Relaxed structures: Fm-3m TiN(100) on Pnma TcP3(100)

5 cells of TiN(100) on 3 of TcP3(100), with [011] along [010]; the film is strained by +3.8% and +2.8% in the plane and −1.1% along its normal. The learned potential PET-MAD placed the film on the substrate, for up to three pairs of terminations. DFT then relaxed up to 6 Å on each side of the interface, with the rest of the substrate held and the rest of the film rigid, and the same atoms of each slab alone.

The interface (30 N, 54 P, 18 Tc and 30 Ti atoms), relaxed in r2SCAN+rVV10:
132
Lattice="3.1055 0 0 0 15.388 0 0 0 48" pbc="T T F"
P 2.317 2.448 6.791
P 2.317 7.577 6.791
P 2.317 12.707 6.791
Tc 0.767 0.881 7.693
Tc 0.767 6.011 7.693
Tc 0.767 11.14 7.693
P 2.319 4.252 8.008
P 2.319 9.382 8.008
P 2.319 14.511 8.008
P 0.775 1.855 9.68
P 0.775 6.985 9.68
P 0.775 12.114 9.68
P 2.326 3.37 10.052
P 2.326 8.499 10.052
P 2.326 13.628 10.052
P 0.776 0.92 11.68
P 0.776 6.05 11.68
P 0.776 11.179 11.68
Tc 2.329 4.364 12.17
Tc 2.329 9.493 12.17
Tc 2.329 14.622 12.17
P 0.776 2.677 13.036
P 0.776 7.806 13.036
P 0.776 12.936 13.036
P 2.329 0.113 14.366
P 2.329 5.242 14.366
P 2.329 10.371 14.366
Tc 0.776 1.799 15.231
Tc 0.776 6.928 15.231
Tc 0.776 12.058 15.231
P 2.329 3.485 15.721
P 2.329 8.614 15.721
P 2.329 13.744 15.721
P 0.776 0.754 17.344
P 0.776 5.883 17.344
P 0.776 11.012 17.344
P 2.329 4.376 17.728
P 2.329 9.505 17.728
P 2.329 14.634 17.728
P 0.776 1.644 19.352
P 0.776 6.774 19.352
P 0.776 11.903 19.352
Tc 2.329 3.33 19.842
Tc 2.329 8.46 19.842
Tc 2.329 13.589 19.842
P 0.776 5.017 20.707
P 0.776 10.146 20.707
P 0.776 15.275 20.707
P 2.329 2.452 22.037
P 2.329 7.582 22.037
P 2.329 12.711 22.037
Tc 0.776 0.766 22.903
Tc 0.776 5.895 22.903
Tc 0.776 11.024 22.903
P 2.329 4.216 23.402
P 2.329 9.334 23.392
P 2.329 14.473 23.378
P 0.776 1.824 24.979
P 0.776 6.889 25.039
P 0.776 12.043 25.022
P 2.329 3.331 25.43
P 2.329 8.42 25.407
P 2.329 13.564 25.377
P 0.776 0.89 26.943
P 0.777 5.962 27.078
P 0.776 11.146 27.067
Tc 2.329 9.424 27.412
Tc 2.329 14.563 27.356
Tc 2.329 4.235 27.498
P 0.776 13.005 28.247
P 0.776 7.807 28.307
P 0.777 2.548 28.362
Ti 0.78 1.271 30.743
N 2.329 5.829 30.734
N 2.329 15.087 30.678
N 2.33 2.775 30.848
Ti 0.776 4.31 30.801
Ti 0.776 7.34 30.81
N 2.329 8.912 30.803
Ti 0.779 10.423 30.835
N 2.329 11.941 30.785
Ti 0.772 13.481 30.756
N 0.777 1.209 32.786
Ti 2.33 2.737 32.834
N 0.777 4.299 32.801
Ti 2.329 5.853 32.843
N 0.776 7.362 32.84
Ti 2.33 8.87 32.848
N 0.777 10.444 32.804
Ti 2.329 12.02 32.829
N 0.776 13.533 32.797
Ti 2.329 15.058 32.791
Ti 0.778 1.22 34.899
N 2.33 2.752 34.932
Ti 0.777 4.282 34.91
N 2.329 5.827 34.932
Ti 0.777 7.369 34.908
N 2.33 8.912 34.936
Ti 0.777 10.461 34.908
N 2.329 11.989 34.928
Ti 0.776 13.52 34.891
N 2.329 15.067 34.912
N 0.779 1.215 36.982
Ti 2.328 2.754 37.004
N 0.779 4.293 36.982
Ti 2.328 5.832 37.004
N 0.779 7.37 36.982
Ti 2.328 8.91 37.004
N 0.779 10.448 36.982
Ti 2.328 11.987 37.004
N 0.779 13.525 36.982
Ti 2.328 15.065 37.004
Ti 0.777 1.214 39.067
N 2.332 2.753 39.087
Ti 0.777 4.292 39.067
N 2.332 5.831 39.087
Ti 0.777 7.369 39.067
N 2.332 8.909 39.087
Ti 0.777 10.447 39.067
N 2.332 11.986 39.087
Ti 0.777 13.524 39.067
N 2.332 15.064 39.087
Ti 2.332 2.752 41.037
Ti 2.332 5.83 41.037
Ti 2.332 8.908 41.037
Ti 2.332 11.985 41.037
Ti 2.332 15.063 41.037
N 0.782 1.216 41.189
N 0.782 4.293 41.189
N 0.782 7.371 41.189
N 0.782 10.448 41.189
N 0.782 13.526 41.189

The strained slab of Fm-3m TiN(100) alone (30 N and 30 Ti atoms), relaxed in r2SCAN+rVV10:
60
Lattice="3.1055 0 0 0 15.388 0 0 0 24" pbc="T T F"
N 2.331 2.772 6.765
N 2.331 5.849 6.765
N 2.331 8.927 6.765
N 2.331 12.005 6.765
N 2.331 15.082 6.765
Ti 0.778 1.232 6.913
Ti 0.778 4.31 6.913
Ti 0.778 7.387 6.913
Ti 0.778 10.465 6.913
Ti 0.778 13.543 6.913
N 0.778 1.233 8.863
Ti 2.331 2.772 8.895
N 0.778 4.311 8.863
Ti 2.331 5.849 8.895
N 0.778 7.388 8.863
Ti 2.331 8.927 8.895
N 0.778 10.466 8.863
Ti 2.331 12.005 8.895
N 0.778 13.543 8.863
Ti 2.331 15.082 8.895
Ti 0.778 1.233 10.946
Ti 0.778 4.311 10.946
Ti 0.778 7.388 10.946
Ti 0.778 10.466 10.946
Ti 0.778 13.543 10.946
N 2.331 2.772 10.982
N 2.331 5.849 10.982
N 2.331 8.927 10.982
N 2.331 12.005 10.982
N 2.331 15.082 10.982
N 0.78 1.233 13.031
N 0.78 4.311 13.031
N 0.78 7.388 13.031
N 0.78 10.466 13.031
N 0.78 13.543 13.031
Ti 2.329 2.772 13.053
Ti 2.329 5.85 13.053
Ti 2.329 8.928 13.053
Ti 2.329 12.005 13.053
Ti 2.329 15.083 13.053
Ti 0.779 1.232 15.116
N 2.333 2.771 15.136
Ti 0.779 4.31 15.116
N 2.333 5.849 15.136
Ti 0.779 7.387 15.116
N 2.333 8.927 15.136
Ti 0.779 10.465 15.116
N 2.333 12.004 15.136
Ti 0.779 13.542 15.116
N 2.333 15.082 15.136
Ti 2.333 2.77 17.086
Ti 2.333 5.848 17.086
Ti 2.333 8.925 17.086
Ti 2.333 12.003 17.086
Ti 2.333 15.081 17.086
N 0.783 1.234 17.238
N 0.783 4.311 17.238
N 0.783 7.389 17.238
N 0.783 10.466 17.238
N 0.783 13.544 17.238
